Relaxed structures: Cu3Au(111) on TeO2(101) (paratellurite structure)

The metal film is strained to fit the substrate, and the learned potential PET-MAD placed it. DFT then relaxed the substrate's upper half and the film's two nearest planes, with the rest of the film rigid.

The strained film alone (8 Au and 24 Cu atoms), relaxed in r2SCAN+rVV10:
32
Lattice="0 4.7876 0 -9.0077 0 0 0 0 31.0256" pbc="T T F"
Cu -7.826 1.305 18.495
Cu -3.313 3.697 18.497
Cu -1.091 0.118 18.576
Cu -5.592 2.509 18.566
Au -3.343 1.299 18.837
Au -7.846 3.693 18.835
Cu -5.615 0.138 19.005
Cu -1.109 2.531 19.003
Cu -6.755 1.995 20.792
Cu -2.259 4.401 20.813
Au -0.031 0.871 20.913
Au -4.537 3.264 20.912
Cu -4.511 0.863 21.187
Cu -2.307 2.014 21.174
Cu -0.009 3.257 21.182
Cu -6.811 4.399 21.177
Au -6.02 0.917 23.293
Cu -1.516 0.917 23.293
Cu -8.272 2.114 23.293
Cu -3.768 2.114 23.293
Cu -6.02 3.311 23.293
Au -1.516 3.311 23.293
Cu -8.272 4.508 23.293
Cu -3.768 4.507 23.293
Cu -7.521 0.917 25.438
Au -3.017 0.917 25.438
Cu -5.269 2.114 25.438
Cu -0.765 2.114 25.438
Au -7.521 3.311 25.438
Cu -3.017 3.311 25.438
Cu -5.269 4.507 25.438
Cu -0.765 4.507 25.438

The substrate's slab alone (24 O and 12 Te atoms), relaxed in r2SCAN+rVV10:
36
Lattice="0 4.7876 0 -9.0077 0 0 0 0 31.0256" pbc="T T F"
O -5.053 0.873 5.5
Te -6.805 0.039 5.586
O -8.861 4.063 5.708
O -2.329 0.701 5.995
Te -3.59 2.063 6.303
O -7.541 1.398 6.652
O -6.134 3.712 7.035
Te -0.887 4.584 7.188
O -2.133 3.184 7.422
O -4.24 1.671 8.042
Te -6.954 2.504 8.329
O -8.699 3.139 8.345
Te -3.885 0.102 9.475
O -2.103 0.656 9.65
O -6.538 4.107 9.624
O -8.51 1.106 10.205
Te -0.969 2.279 10.493
O -4.771 1.241 10.691
O -3.421 3.659 11.153
Te -7.202 4.657 11.334
O -8.684 3.5 11.61
O -1.656 1.711 12.178
O -6.091 3.039 12.158
Te -4.302 2.49 12.337
Te -1.244 0.112 13.474
O -8.506 0.743 13.464
O -3.966 4.048 13.781
O -6.07 0.782 14.394
Te -7.313 2.184 14.626
O -2.067 1.319 14.766
O -0.668 3.788 15.152
Te -4.614 4.447 15.517
O -5.88 3.089 15.829
O -8.351 1.665 16.1
Te -1.4 2.429 16.22
O -3.154 3.258 16.319

The strained film alone (8 Au and 24 Cu atoms), relaxed in r2SCAN+rVV10:
32
Lattice="0 4.7876 0 -9.0077 0 0 0 0 31.0256" pbc="T T F"
Au -3.504 1.73 17.927
Au -8.007 4.124 17.927
Cu -5.763 0.54 18.274
Cu -1.26 0.526 18.275
Cu -7.975 1.73 18.339
Cu -5.763 2.919 18.275
Cu -1.259 2.934 18.274
Cu -3.471 4.124 18.339
Cu -4.917 1.736 20.404
Cu -0.413 4.13 20.404
Cu -7.193 0.534 20.453
Cu -2.69 0.544 20.451
Au -0.44 1.735 20.517
Cu -7.193 2.938 20.451
Cu -2.689 2.928 20.453
Au -4.944 4.129 20.517
Cu -8.63 0.542 22.721
Cu -4.127 0.542 22.721
Au -6.379 1.739 22.721
Cu -1.875 1.739 22.721
Cu -8.63 2.936 22.721
Cu -4.127 2.936 22.721
Cu -6.379 4.133 22.721
Au -1.875 4.133 22.721
Cu -5.628 0.542 24.866
Cu -1.124 0.542 24.866
Cu -7.88 1.739 24.866
Au -3.376 1.739 24.866
Cu -5.628 2.936 24.866
Cu -1.124 2.936 24.866
Au -7.88 4.133 24.866
Cu -3.376 4.133 24.866
